Relaxed point defects in TbBiO2Cl2 (P4/nmm)

Each is one defect in a periodic cell, named by the atoms that it adds and removes. Nearby atoms may have rearranged, and its site needn't be the most stable one. Unless it was free, the lattice is the bulk crystal's, which may come from another functional.

Bi in place of one O atom (Bi17Cl32O31Tb16, charge +1), loosely relaxed in r2SCAN+rVV10:
96
Lattice="7.7851 7.7851 0 -7.7851 7.7851 0 0 0 13.961" pbc="T T T"
Cl -1.039 2.919 0.766
Cl -0.938 6.814 0.774
Cl 2.908 6.778 0.806
Cl 6.746 6.812 0.766
Cl -0.938 10.702 0.774
Cl 2.908 10.738 0.805
Cl -4.874 6.903 0.889
Cl -4.874 10.614 0.889
Tb 0.79 0.973 1.96
Tb -2.77 8.758 1.975
Tb 0.996 8.758 2.029
Tb 4.814 8.758 2.025
Tb 0.994 4.778 2.175
Tb -2.967 4.957 2.173
Tb -2.967 12.559 2.173
Tb 0.994 12.738 2.174
O 0.871 2.81 3.216
O -0.988 4.871 3.218
O 1.018 6.804 3.212
O 4.796 6.799 3.208
O -6.913 6.921 3.216
O -2.858 6.922 3.243
O -0.884 8.758 3.162
O 2.907 8.758 3.217
O 6.691 8.758 3.152
O -2.857 10.594 3.243
O 1.018 10.713 3.211
O 4.796 10.717 3.207
O -0.988 12.646 3.218
O 2.906 4.849 3.34
O -4.879 4.883 3.339
Bi -4.902 8.761 4.323
Bi -1.006 2.876 4.421
Bi -0.964 6.855 4.432
Bi 6.78 6.855 4.421
Bi -0.964 10.661 4.432
Bi 2.906 6.911 4.462
Bi 2.906 10.606 4.461
Bi 2.936 3.698 5.318
Bi -4.849 6.037 5.315
Cl 4.786 8.758 5.849
Cl 1.037 8.758 5.853
Cl 0.601 0.973 5.973
Cl -2.549 4.86 6.036
Cl 0.632 4.853 6.008
Cl -2.576 8.759 5.984
Cl -2.547 12.655 6.036
Cl 0.635 12.663 6.007
Cl 2.914 6.739 8.024
Cl 2.914 10.777 8.025
Cl -4.876 6.857 8.069
Cl -0.92 6.85 8.147
Cl -4.876 10.659 8.069
Cl -0.919 10.666 8.147
Cl -1.025 2.876 8.151
Cl 6.76 6.855 8.151
Bi -2.911 4.84 9.436
Bi 0.953 4.891 9.439
Bi 4.874 4.891 9.436
Bi -2.874 8.758 9.449
Bi 0.973 8.758 9.408
Bi 4.852 8.758 9.41
Bi 0.954 12.626 9.438
Bi 0.915 0.973 9.453
O 0.964 2.914 10.67
O -4.871 4.874 10.658
O -0.979 4.866 10.688
O 2.914 4.858 10.658
O -2.92 6.817 10.666
O 0.974 6.803 10.676
O 4.854 6.802 10.674
O -4.87 8.758 10.652
O -0.956 8.758 10.682
O 2.914 8.758 10.656
O 6.781 8.758 10.685
O -2.92 10.699 10.666
O 0.974 10.714 10.676
O 4.854 10.714 10.674
O -0.979 12.65 10.688
O 0.964 14.602 10.67
Tb -0.981 2.925 11.799
Tb 2.915 2.916 11.787
Tb -4.87 6.815 11.788
Tb -0.978 6.808 11.799
Tb 2.913 6.808 11.798
Tb 6.804 6.807 11.799
Tb -0.978 10.708 11.799
Tb 2.913 10.708 11.798
Cl 0.955 0.973 13.064
Cl 0.99 4.813 13.115
Cl -2.958 4.919 13.111
Cl -2.919 8.758 13.064
Cl 0.999 8.758 13.071
Cl 4.815 8.758 13.068
Cl -2.958 12.597 13.111
Cl 0.99 12.703 13.115

Bi in place of one O atom (Bi17Cl32O31Tb16, charge +3), relaxed in r2SCAN+rVV10:
96
Lattice="7.7851 7.7851 0 -7.7851 7.7851 0 0 0 13.961" pbc="T T T"
Cl -1.03 2.886 0.808
Cl -0.956 6.783 0.826
Cl 6.777 6.784 0.826
Cl -0.933 10.672 0.808
Cl 2.911 10.707 0.815
Cl 2.912 6.736 0.887
Cl -4.874 6.919 0.888
Cl -4.875 10.563 0.953
Tb 0.793 0.925 1.946
Tb -2.758 8.711 1.946
Tb 0.978 8.75 2.034
Tb 4.846 8.75 2.034
Tb -2.917 4.866 2.099
Tb 0.955 12.652 2.1
Tb 1.027 4.823 2.235
Tb 4.795 4.823 2.234
O 0.92 2.793 3.216
O -6.757 6.871 3.225
O -2.99 6.871 3.225
O -0.936 8.724 3.181
O 6.759 8.726 3.182
O 2.912 8.788 3.184
O -2.884 10.577 3.217
O 0.988 10.691 3.215
O 4.836 10.691 3.216
O -0.985 4.859 3.25
O 0.971 6.824 3.276
O 4.855 6.824 3.276
O -0.978 12.643 3.251
O 2.912 12.619 3.261
O 2.912 4.869 3.487
Bi -4.878 9.884 4.229
Bi 2.911 7.036 4.434
Bi -1.046 2.858 4.454
Bi -1.015 6.845 4.461
Bi 6.841 6.847 4.46
Bi -0.918 10.642 4.451
Bi 2.911 10.682 4.503
Bi -4.87 6.538 4.637
Cl -3.022 4.859 5.84
Cl 0.972 8.744 5.838
Cl 4.852 8.744 5.838
Cl 1.059 12.642 5.84
Cl -6.817 8.739 5.903
Cl -2.933 8.74 5.898
Bi 2.915 4.387 6.004
Cl 0.373 4.859 6.065
Cl -2.327 12.644 6.07
Cl 2.911 6.709 7.986
Cl -4.875 6.785 8.041
Cl 2.91 10.663 8.044
Cl -1.062 2.829 8.085
Cl -1.044 6.843 8.086
Cl -4.875 10.626 8.103
Cl -0.902 10.612 8.085
Cl -0.921 14.629 8.088
Bi -2.947 4.824 9.404
Bi -6.873 8.674 9.437
Bi -2.876 8.674 9.437
Bi 0.958 8.752 9.414
Bi 4.862 8.751 9.414
Bi 0.985 12.61 9.404
Bi 0.904 4.852 9.491
Bi -2.87 12.638 9.493
O 2.911 4.831 10.649
O 0.952 2.9 10.668
O -1.004 4.836 10.686
O -2.923 6.779 10.669
O 0.957 6.758 10.683
O 4.863 6.76 10.683
O -4.874 8.734 10.657
O -0.966 8.721 10.681
O 2.91 8.709 10.657
O 6.788 8.721 10.682
O -2.915 10.685 10.668
O 0.971 10.672 10.666
O 4.851 10.672 10.666
O -0.96 12.622 10.686
O 2.911 12.621 10.654
O 0.961 14.564 10.669
Tb -0.988 2.888 11.793
Tb -4.873 6.789 11.776
Tb -0.982 6.776 11.806
Tb 2.91 6.768 11.794
Tb -4.874 10.676 11.772
Tb -0.975 10.674 11.793
Tb 2.911 10.664 11.782
Tb -0.981 14.561 11.806
Cl 0.939 0.955 13.071
Cl -2.957 4.885 13.119
Cl -2.903 8.741 13.071
Cl 0.997 8.705 13.095
Cl 4.824 8.705 13.096
Cl 0.992 12.672 13.12
Cl 0.998 4.791 13.155
Cl -2.963 12.575 13.155

Bi in place of one O atom (Bi17Cl32O31Tb16, charge +5), loosely relaxed in r2SCAN+rVV10:
96
Lattice="7.7851 7.7851 0 -7.7851 7.7851 0 0 0 13.961" pbc="T T T"
Cl -1.105 2.99 0.783
Cl 6.68 6.742 0.783
Cl 2.886 6.737 0.905
Cl -0.95 6.812 0.9
Cl -0.95 10.705 0.9
Cl 2.886 10.779 0.905
Cl -4.898 7.02 1.04
Cl -4.897 10.496 1.04
Tb 0.484 0.973 1.568
Tb 0.974 8.758 2.048
Tb 4.7 8.758 2.031
Tb -2.704 8.758 2.074
Tb 1.052 4.778 2.242
Tb -2.928 4.925 2.182
Tb -2.928 12.591 2.183
Tb 1.052 12.738 2.242
O 6.642 8.758 3.107
O 0.97 2.546 3.22
O -6.815 7.185 3.22
O -0.933 4.78 3.292
O 0.986 6.786 3.277
O 4.8 6.805 3.274
O -0.884 8.758 3.31
O 2.856 8.758 3.267
O 0.986 10.73 3.277
O 4.8 10.711 3.274
O -0.933 12.737 3.292
O -2.895 6.869 3.38
O -2.895 10.648 3.38
O -4.831 4.872 3.456
O 2.954 4.859 3.456
Bi -5.531 8.758 4.015
Bi -1.095 2.829 4.443
Bi 6.689 6.902 4.443
Bi -0.883 6.842 4.524
Bi -0.884 10.675 4.524
Bi 2.871 6.94 4.556
Bi 2.871 10.577 4.556
Bi 3.289 3.538 5.214
Bi -4.498 6.195 5.214
Cl 4.864 8.758 5.85
Cl 1.033 4.808 5.888
Cl -2.976 8.759 5.904
Cl 0.949 8.758 5.878
Cl 1.033 12.708 5.889
Cl 0.922 0.973 6.071
Cl -2.767 4.663 6.078
Cl 5.018 5.068 6.078
Cl -0.971 2.901 7.997
Cl 2.967 2.983 7.979
Cl -4.818 6.748 7.979
Cl -0.965 6.804 7.984
Cl 2.898 6.829 8.011
Cl 6.814 6.83 7.996
Cl -0.965 10.712 7.984
Cl 2.898 10.687 8.011
Bi 0.926 0.973 9.436
Bi -2.91 4.84 9.439
Bi 0.952 4.912 9.409
Bi 4.875 4.892 9.439
Bi -2.865 8.758 9.41
Bi 0.982 8.758 9.4
Bi 4.828 8.758 9.393
Bi 0.952 12.604 9.409
O 0.968 2.924 10.612
O 2.913 4.868 10.63
O -2.914 6.812 10.626
O -4.86 8.758 10.604
O 2.907 8.758 10.648
O 6.798 8.758 10.629
O -2.913 10.704 10.625
O 2.913 12.648 10.63
O 0.968 14.593 10.612
O -0.975 4.874 10.666
O 0.96 6.809 10.664
O 4.857 6.814 10.663
O -0.977 8.758 10.652
O 0.96 10.708 10.664
O 4.857 10.702 10.663
O -0.975 12.642 10.666
Tb -0.977 2.933 11.74
Tb 2.926 2.926 11.728
Tb -4.86 6.805 11.728
Tb -0.977 14.584 11.74
Tb -0.987 6.819 11.786
Tb 2.906 6.805 11.778
Tb -0.988 10.698 11.786
Tb 2.906 10.712 11.778
Cl 0.931 0.973 12.945
Cl -2.91 8.758 13.111
Cl 0.987 8.758 13.121
Cl 4.791 8.758 13.11
Cl 1.012 4.78 13.17
Cl -3.005 4.978 13.153
Cl -3.005 12.538 13.153
Cl 1.012 12.736 13.17

Bi in place of one O atom (Bi17Cl32O31Tb16, charge -1), loosely relaxed in r2SCAN+rVV10:
96
Lattice="7.7851 7.7851 0 -7.7851 7.7851 0 0 0 13.961" pbc="T T T"
Cl -1.28 2.876 0.582
Cl 6.505 6.855 0.582
Cl 2.882 6.785 0.841
Cl 2.882 10.732 0.841
Cl -0.964 6.832 0.874
Cl -4.77 6.889 0.859
Cl -4.77 10.627 0.859
Cl -0.964 10.684 0.874
Tb 0.593 0.973 1.655
Tb 4.76 8.758 2.017
Tb 1.069 4.913 2.134
Tb 1.069 12.603 2.134
Tb -2.89 4.945 2.2
Tb 0.967 8.758 2.194
Tb -2.89 12.571 2.2
Tb -2.905 8.758 2.337
O 0.646 2.939 2.691
O 0.646 14.577 2.691
O 6.653 8.758 3.046
O -2.911 2.945 3.207
O 4.874 6.786 3.207
O -0.921 4.932 3.264
O 1.052 6.839 3.336
O 2.944 8.758 3.291
O 1.052 10.678 3.336
O -0.921 12.584 3.264
O 2.969 4.827 3.38
O -4.816 4.904 3.38
O -0.913 8.758 3.366
O -2.82 6.814 3.451
O -2.82 10.703 3.451
Bi -5.617 8.758 4.028
Bi -0.826 2.845 4.31
Bi -0.826 14.672 4.31
Bi -0.833 6.778 4.588
Bi 3.046 6.859 4.551
Bi -0.833 10.738 4.588
Bi 3.046 10.657 4.551
Bi -4.466 6.42 5.114
Bi -4.466 11.096 5.114
Cl 1.012 4.757 5.882
Cl 1.084 8.758 5.94
Cl 4.854 8.758 5.851
Cl 1.012 12.759 5.882
Cl -2.469 4.503 6.005
Cl -2.469 13.014 6.006
Cl -2.715 8.758 6.081
Cl 0.487 0.973 6.617
Cl -4.87 6.824 8.101
Cl -0.94 6.781 8.078
Cl 2.906 6.774 8.057
Cl -4.87 10.693 8.101
Cl -0.94 10.735 8.078
Cl 2.906 10.742 8.057
Cl -1.045 2.984 8.303
Cl 6.74 6.747 8.303
Bi 0.9 0.973 9.391
Bi -2.94 4.86 9.417
Bi 0.937 4.876 9.44
Bi 4.845 4.871 9.417
Bi -2.937 8.758 9.422
Bi 0.932 8.758 9.4
Bi 4.801 8.758 9.41
Bi 0.937 12.641 9.44
O 2.862 8.758 10.632
O 0.956 2.949 10.684
O -1.005 4.905 10.695
O 2.89 4.861 10.674
O -2.927 6.827 10.656
O 0.938 6.814 10.684
O 4.794 6.796 10.663
O -4.845 8.758 10.661
O -0.979 8.758 10.662
O 6.726 8.758 10.682
O -2.927 10.689 10.656
O 0.938 10.703 10.684
O 4.794 10.72 10.663
O -1.005 12.612 10.695
O 2.89 12.656 10.674
O 0.956 14.568 10.684
Tb -1.028 2.94 11.734
Tb 6.757 6.791 11.734
Tb -4.866 6.817 11.783
Tb -1.013 6.833 11.818
Tb 2.873 6.806 11.794
Tb -4.866 10.7 11.783
Tb -1.013 10.683 11.818
Tb 2.873 10.711 11.793
Cl 0.972 0.973 12.929
Cl 4.619 8.758 13.005
Cl 0.955 4.817 13.146
Cl -2.992 4.955 13.076
Cl -2.865 8.758 13.089
Cl 0.953 8.758 13.116
Cl -2.992 12.561 13.076
Cl 0.955 12.7 13.146

Bi in place of one O atom (Bi17Cl32O31Tb16, charge -3), loosely relaxed in r2SCAN+rVV10:
96
Lattice="7.7851 7.7851 0 -7.7851 7.7851 0 0 0 13.961" pbc="T T T"
Cl -0.606 6.865 0.547
Cl -0.752 10.767 0.583
Cl -5.016 6.871 0.733
Cl -1.018 2.941 0.825
Cl 3.001 6.818 0.758
Cl 6.721 6.812 0.751
Cl -4.912 10.642 0.806
Cl 2.951 10.731 0.804
Tb -2.536 8.827 1.673
Tb -3.014 4.791 2.084
Tb 4.775 4.905 2.143
Tb 1.059 8.743 2.055
Tb 0.844 1.011 2.159
Tb 4.837 8.756 2.188
Tb 0.972 12.754 2.178
Tb 0.878 4.88 2.256
O -2.623 6.808 2.454
O -2.684 10.742 2.83
O -0.833 8.854 2.974
O 1.125 6.829 3.121
O 0.994 10.746 3.218
O -1.008 12.681 3.234
O 0.755 14.662 3.171
O -1.101 4.803 3.279
O -4.889 4.893 3.307
O 4.807 6.832 3.301
O 2.914 8.791 3.312
O 6.721 8.798 3.288
O 4.769 10.679 3.34
O 0.886 2.94 3.388
O 2.875 4.817 3.362
Bi -4.391 8.687 3.849
Bi -1.066 10.628 4.299
Bi -1.742 6.859 4.478
Bi 2.779 6.852 4.524
Bi -0.982 14.577 4.5
Bi -1.1 2.947 4.573
Bi 2.807 10.655 4.559
Bi 2.512 3.306 5.062
Bi -4.66 6.221 5.208
Cl 0.519 5.234 5.935
Cl 0.998 8.79 5.878
Cl -2.937 12.549 5.891
Cl 4.786 8.712 5.951
Cl 0.592 12.441 5.953
Cl 0.741 1.091 6.088
Cl -2.771 4.271 6.43
Cl -2.644 8.838 6.553
Cl 2.903 2.94 8.142
Cl 2.921 6.776 8.071
Cl 6.786 6.802 8.093
Cl 2.812 10.662 8.137
Cl -4.822 6.807 8.156
Cl -0.903 10.764 8.243
Cl -0.847 2.863 8.263
Cl -0.957 6.77 8.258
Bi 0.985 0.986 9.421
Bi -2.881 4.857 9.439
Bi 0.999 4.872 9.421
Bi 4.898 8.747 9.394
Bi -2.865 8.755 9.416
Bi 1.021 8.771 9.387
Bi 0.977 12.646 9.396
Bi -2.895 12.656 9.413
O 2.958 8.753 10.624
O 1.013 10.722 10.647
O -2.893 2.907 10.673
O 1.003 2.909 10.68
O -0.937 4.845 10.7
O -4.845 4.865 10.66
O 2.949 4.869 10.662
O -6.808 6.815 10.664
O -2.9 6.783 10.69
O 1.027 6.8 10.672
O 4.888 6.818 10.665
O 6.819 8.745 10.664
O -4.871 8.761 10.694
O -0.909 8.765 10.682
O -2.901 10.74 10.668
O -0.957 12.68 10.666
Tb -0.929 10.729 11.747
Tb -0.94 2.904 11.799
Tb -4.871 6.806 11.782
Tb -0.92 6.805 11.752
Tb 2.951 6.814 11.791
Tb -4.85 10.711 11.799
Tb 2.949 10.708 11.774
Tb -0.948 14.605 11.803
Cl -2.887 8.755 12.943
Cl 1.176 8.825 12.992
Cl 1.024 12.698 13.024
Cl 0.884 1.005 13.073
Cl 1.06 4.768 13.064
Cl -2.897 4.921 13.109
Cl 4.874 8.803 13.063
Cl -2.93 12.604 13.078

Bi in place of one O atom (Bi17Cl32O31Tb16, charge +2, atomic moments summing to 0.8 μB), loosely relaxed in r2SCAN+rVV10:
96
Lattice="7.7851 7.7851 0 -7.7851 7.7851 0 0 0 13.961" pbc="T T T"
Cl -1.026 2.907 0.795
Cl -0.979 6.786 0.811
Cl 2.911 6.799 0.81
Cl -0.936 10.693 0.795
Cl 2.912 10.727 0.792
Cl -0.982 14.57 0.811
Cl -4.873 6.906 0.873
Cl -4.873 10.542 0.883
Tb 0.835 0.972 2
Tb -2.796 8.757 2
Tb 0.984 8.759 2.036
Tb 4.84 8.759 2.036
Tb 0.96 4.84 2.123
Tb -2.948 4.891 2.113
Tb -2.921 12.624 2.123
Tb 0.987 12.676 2.113
O 2.913 8.805 3.141
O 0.869 2.873 3.202
O 2.912 4.838 3.183
O -1.027 4.886 3.239
O 0.936 6.8 3.218
O 4.89 6.8 3.218
O -6.727 6.903 3.227
O -3.019 6.903 3.227
O -0.941 8.743 3.174
O 6.766 8.743 3.174
O -2.83 10.658 3.203
O 0.993 10.701 3.204
O 4.832 10.701 3.203
O -0.934 12.67 3.24
O 2.912 12.639 3.285
Bi 2.913 6.856 4.321
Bi -4.872 10.254 4.273
Bi -1.057 2.886 4.449
Bi -0.904 10.672 4.449
Bi -1.021 6.864 4.453
Bi 6.845 6.862 4.454
Bi 2.912 10.639 4.489
Bi -4.873 6.604 4.645
Cl 0.975 0.999 5.846
Cl -3.019 4.881 5.846
Cl 0.972 8.705 5.808
Cl 4.854 8.706 5.807
Cl -2.936 8.783 5.845
Cl 1.058 12.667 5.847
Cl 0.354 4.873 6.011
Cl -2.322 12.657 6.012
Bi 2.907 4.593 6.453
Cl -1.036 2.813 8.099
Cl -4.874 6.752 8.07
Cl -1.031 6.83 8.108
Cl 2.911 6.938 8.057
Cl -0.928 10.599 8.099
Cl 2.911 10.661 8.055
Cl -0.933 14.614 8.109
Cl -4.872 10.258 8.205
Bi -2.951 4.805 9.412
Bi 0.948 8.739 9.425
Bi 4.872 8.739 9.425
Bi 0.985 12.59 9.411
Bi 0.905 4.799 9.508
Bi -6.856 8.637 9.456
Bi -2.894 8.637 9.457
Bi -2.871 12.584 9.508
O 2.909 4.797 10.649
O 0.948 2.869 10.69
O -0.984 4.807 10.69
O -2.921 6.728 10.698
O 0.961 6.732 10.677
O 4.858 6.732 10.677
O -4.875 8.67 10.725
O -0.957 8.699 10.708
O 2.909 8.706 10.675
O 6.778 8.698 10.708
O -2.913 10.655 10.69
O 0.967 10.67 10.677
O 4.854 10.669 10.677
O -0.982 12.593 10.689
O 2.91 12.596 10.656
O 0.956 14.514 10.697
Tb -0.995 2.858 11.813
Tb -4.875 6.74 11.816
Tb -0.977 6.756 11.817
Tb 2.91 6.757 11.783
Tb -4.875 10.631 11.783
Tb -0.97 10.644 11.813
Tb 2.91 10.651 11.794
Tb -0.988 14.541 11.816
Cl 0.924 0.941 13.092
Cl 0.998 4.795 13.135
Cl -2.95 4.868 13.121
Cl -2.886 8.726 13.091
Cl 0.98 8.716 13.094
Cl 4.842 8.716 13.093
Cl -2.963 12.58 13.135
Cl 0.987 12.654 13.12

Bi in place of one O atom (Bi17Cl32O31Tb16, charge +4, atomic moments summing to 0.8 μB), loosely relaxed in r2SCAN+rVV10:
96
Lattice="7.7851 7.7851 0 -7.7851 7.7851 0 0 0 13.961" pbc="T T T"
Cl -1.058 2.893 0.8
Cl -0.944 6.773 0.822
Cl 6.767 6.774 0.822
Cl -0.903 10.679 0.8
Cl 2.911 10.702 0.828
Cl 2.912 6.743 0.87
Cl -4.873 6.922 0.89
Cl -4.873 10.488 0.93
Tb 0.763 0.925 1.922
Tb -2.724 8.709 1.922
Tb 1.001 8.754 2.029
Tb 4.825 8.754 2.029
Tb -2.948 4.886 2.119
Tb 0.989 12.671 2.119
Tb 0.968 4.84 2.152
Tb -2.927 12.625 2.152
O 0.865 2.815 3.161
O -1.008 4.882 3.248
O -6.729 6.919 3.229
O -3.015 6.918 3.23
O -0.909 8.722 3.175
O 6.734 8.722 3.175
O 2.913 8.771 3.216
O -2.825 10.6 3.16
O 1.007 10.694 3.222
O 4.819 10.694 3.222
O -0.952 12.667 3.247
O 1.001 6.794 3.254
O 4.824 6.793 3.254
O 2.913 12.645 3.306
O 2.913 4.708 3.36
Bi -4.872 10.321 4.134
Bi -1.065 2.852 4.444
Bi 2.913 6.993 4.398
Bi -0.895 10.637 4.444
Bi -1.036 6.863 4.461
Bi 6.861 6.863 4.461
Bi 2.913 10.693 4.53
Bi -4.872 6.586 4.695
Cl 0.993 1.033 5.818
Cl -3.01 4.891 5.849
Cl 1.005 8.695 5.83
Cl 4.819 8.695 5.83
Cl -2.954 8.819 5.819
Cl 1.049 12.677 5.849
Cl 0.392 4.864 6.027
Cl -2.35 12.65 6.026
Bi 2.914 4.53 6.41
Cl 2.909 6.723 7.975
Cl -4.874 6.793 8.032
Cl 2.91 10.666 8.038
Cl -1.072 2.824 8.076
Cl -1.047 6.832 8.085
Cl -0.894 10.609 8.076
Cl -0.919 14.617 8.085
Cl -4.877 10.525 8.173
Bi -2.961 4.812 9.4
Bi -6.884 8.644 9.441
Bi -2.866 8.644 9.44
Bi 0.939 8.756 9.426
Bi 4.879 8.755 9.426
Bi 0.994 12.598 9.4
Bi 0.863 4.82 9.54
Bi -2.831 12.605 9.54
O 2.909 8.69 10.647
O 0.934 2.882 10.688
O -1.015 4.818 10.708
O 2.908 4.812 10.652
O 0.949 6.738 10.69
O 4.868 6.737 10.69
O -2.921 6.765 10.668
O -4.875 8.717 10.66
O -0.96 8.708 10.686
O 6.779 8.707 10.686
O -2.9 10.669 10.688
O 0.97 10.66 10.665
O 4.849 10.658 10.665
O -0.951 12.604 10.707
O 2.91 12.609 10.651
O 0.956 14.55 10.669
Tb -1.003 2.866 11.82
Tb -4.875 6.774 11.782
Tb -0.988 6.767 11.823
Tb 2.909 6.755 11.792
Tb 2.91 10.648 11.783
Tb -4.876 10.653 11.769
Tb -0.963 10.653 11.819
Tb -0.978 14.551 11.823
Cl 0.918 0.936 13.069
Cl -2.969 4.884 13.126
Cl -2.881 8.722 13.068
Cl 1.003 8.7 13.094
Cl 4.818 8.699 13.094
Cl 1.005 12.67 13.126
Cl 1.003 4.768 13.16
Cl -2.967 12.553 13.16

Bi in place of one O atom (Bi17Cl32O31Tb16, charge -2, atomic moments summing to 0.8 μB), loosely relaxed in r2SCAN+rVV10:
96
Lattice="7.7851 7.7851 0 -7.7851 7.7851 0 0 0 13.961" pbc="T T T"
Cl -0.624 6.873 0.571
Cl -0.737 10.703 0.632
Cl -4.997 6.857 0.747
Cl -1.016 2.933 0.825
Cl 2.966 6.803 0.79
Cl 6.722 6.811 0.763
Cl -4.91 10.634 0.826
Cl 2.929 10.725 0.813
Tb -2.552 8.805 1.692
Tb -3.022 4.771 2.07
Tb 1.024 8.727 2.095
Tb 0.838 0.983 2.156
Tb 0.9 4.843 2.236
Tb 4.772 4.88 2.155
Tb 4.821 8.732 2.169
Tb 0.963 12.733 2.188
O -2.624 6.779 2.519
O -2.658 10.708 2.854
O -0.883 8.742 3.135
O 1.041 6.8 3.183
O 0.965 10.718 3.233
O -1.018 12.683 3.246
O 0.76 14.639 3.198
O -1.094 4.803 3.276
O -4.886 4.887 3.335
O 4.793 6.819 3.3
O 2.89 8.766 3.302
O 6.711 8.78 3.279
O 4.767 10.661 3.318
O 0.877 2.922 3.383
O 2.865 4.807 3.373
Bi -4.391 8.662 3.884
Bi -1.491 6.863 4.383
Bi -1.082 10.66 4.371
Bi 2.78 6.827 4.538
Bi 6.778 6.794 4.501
Bi -1.105 2.915 4.563
Bi 2.819 10.633 4.55
Bi 2.506 3.267 5.071
Bi -4.786 6.236 5.225
Cl 0.999 8.782 5.881
Cl 4.771 8.76 5.942
Cl -2.956 12.546 5.884
Cl 0.57 5.252 5.956
Cl 0.592 12.466 5.965
Cl 0.714 1.088 6.103
Cl -2.7 4.497 6.272
Cl -2.53 8.855 6.48
Cl 2.91 2.935 8.118
Cl -4.824 6.835 8.11
Cl 2.934 6.788 8.067
Cl 6.771 6.806 8.092
Cl 2.878 10.717 8.095
Cl -0.913 2.898 8.21
Cl -0.935 6.79 8.249
Cl -0.891 10.785 8.232
Bi 0.979 0.993 9.41
Bi -2.879 4.865 9.432
Bi 0.997 4.881 9.412
Bi -2.862 8.767 9.397
Bi 1.026 8.778 9.381
Bi 4.9 8.757 9.393
Bi -2.891 12.668 9.415
Bi 0.981 12.653 9.398
O 2.96 8.765 10.622
O 1.023 10.732 10.64
O -0.968 0.972 10.663
O -2.893 2.924 10.672
O 0.994 2.915 10.664
O -4.838 4.878 10.66
O -0.941 4.855 10.691
O 2.945 4.873 10.66
O -6.806 6.83 10.658
O -2.9 6.804 10.674
O 1.031 6.811 10.656
O 4.888 6.82 10.671
O -4.865 8.767 10.669
O -0.909 8.778 10.659
O -2.897 10.733 10.66
O -0.953 12.685 10.667
Tb -0.918 6.82 11.737
Tb -0.924 10.731 11.744
Tb -0.941 2.914 11.795
Tb -4.869 6.819 11.775
Tb 2.951 6.821 11.788
Tb -4.851 10.713 11.785
Tb 2.95 10.715 11.776
Tb -0.947 14.613 11.8
Cl -2.888 8.76 12.94
Cl 1.169 8.811 12.988
Cl 1.005 12.695 13.038
Cl 0.897 1.003 13.076
Cl 1.052 4.773 13.064
Cl -2.895 4.921 13.107
Cl 4.861 8.797 13.075
Cl -2.921 12.588 13.097

Bi in place of one Cl atom (Bi17Cl31O32Tb16, charge +2), loosely relaxed in r2SCAN+rVV10:
96
Lattice="7.7851 7.7851 0 -7.7851 7.7851 0 0 0 13.961" pbc="T T T"
Cl -0.984 2.933 0.826
Cl 2.931 2.934 0.825
Cl -4.853 6.8 0.825
Cl -0.974 6.812 0.841
Cl 2.922 6.813 0.841
Cl 6.8 6.802 0.826
Cl -0.973 10.709 0.84
Cl 2.922 10.707 0.84
Tb 0.973 0.975 2.131
Tb -2.919 4.867 2.114
Tb 0.974 4.882 2.138
Tb 4.865 4.867 2.115
Tb -2.903 8.759 2.136
Tb 4.851 8.759 2.139
Tb 0.974 12.636 2.137
Tb 0.974 8.759 2.151
O -0.971 0.974 3.255
O -2.923 2.928 3.26
O 0.973 2.919 3.256
O -4.858 4.862 3.258
O -0.98 4.871 3.26
O 2.927 4.871 3.26
O -6.812 6.814 3.254
O -2.914 6.806 3.258
O 0.974 6.814 3.284
O 4.861 6.806 3.26
O -4.865 8.759 3.251
O -0.971 8.759 3.282
O 2.919 8.76 3.284
O -2.914 10.713 3.258
O 0.974 10.705 3.283
O -0.98 12.647 3.259
Bi -4.826 6.775 4.45
Bi -1.014 2.962 4.453
Bi 2.96 2.959 4.451
Bi -0.962 6.826 4.542
Bi 2.909 6.825 4.542
Bi 6.772 6.772 4.451
Bi -0.961 10.694 4.541
Bi 2.909 10.695 4.541
Cl -2.917 4.865 5.866
Cl 0.974 4.873 5.86
Cl 4.866 4.866 5.866
Cl -2.908 8.759 5.859
Cl 0.974 8.76 5.883
Cl 4.86 8.76 5.861
Cl 0.973 12.646 5.86
Bi -6.802 8.749 6.858
Cl -0.895 2.845 7.91
Cl 2.841 2.841 7.901
Cl -4.943 6.891 7.898
Cl 6.887 6.886 7.906
Cl -0.96 6.827 8.057
Cl 2.906 6.827 8.057
Cl -0.959 10.693 8.057
Cl 2.905 10.693 8.057
Bi 0.973 8.759 9.347
Bi -2.918 4.868 9.423
Bi 0.972 4.91 9.432
Bi 4.866 4.87 9.424
Bi -2.877 8.761 9.434
Bi 4.825 8.761 9.432
Bi 0.972 12.612 9.432
Bi 0.97 0.978 9.822
O -2.916 2.942 10.638
O -4.846 4.872 10.638
O -0.994 4.865 10.638
O 2.94 4.864 10.638
O -2.924 6.795 10.638
O 0.973 6.808 10.649
O 4.87 6.795 10.638
O -0.978 8.76 10.648
O 2.924 8.76 10.647
O -2.922 10.726 10.638
O 0.973 10.711 10.648
O -0.993 12.656 10.639
O 0.973 3.024 10.793
O -4.766 8.761 10.79
O 6.71 8.761 10.793
O 0.973 14.5 10.789
Tb -0.967 6.82 11.787
Tb 2.914 6.82 11.787
Tb -0.967 10.701 11.788
Tb 2.914 10.701 11.787
Tb -1.013 2.961 11.861
Tb 2.959 2.961 11.86
Tb -4.828 6.776 11.858
Tb 6.774 6.775 11.859
Cl 0.974 0.974 13.121
Cl -2.919 4.867 13.084
Cl 0.973 4.921 13.117
Cl 4.866 4.868 13.083
Cl -2.868 8.761 13.116
Cl 0.973 8.76 13.079
Cl 4.813 8.76 13.115
Cl 0.973 12.601 13.115
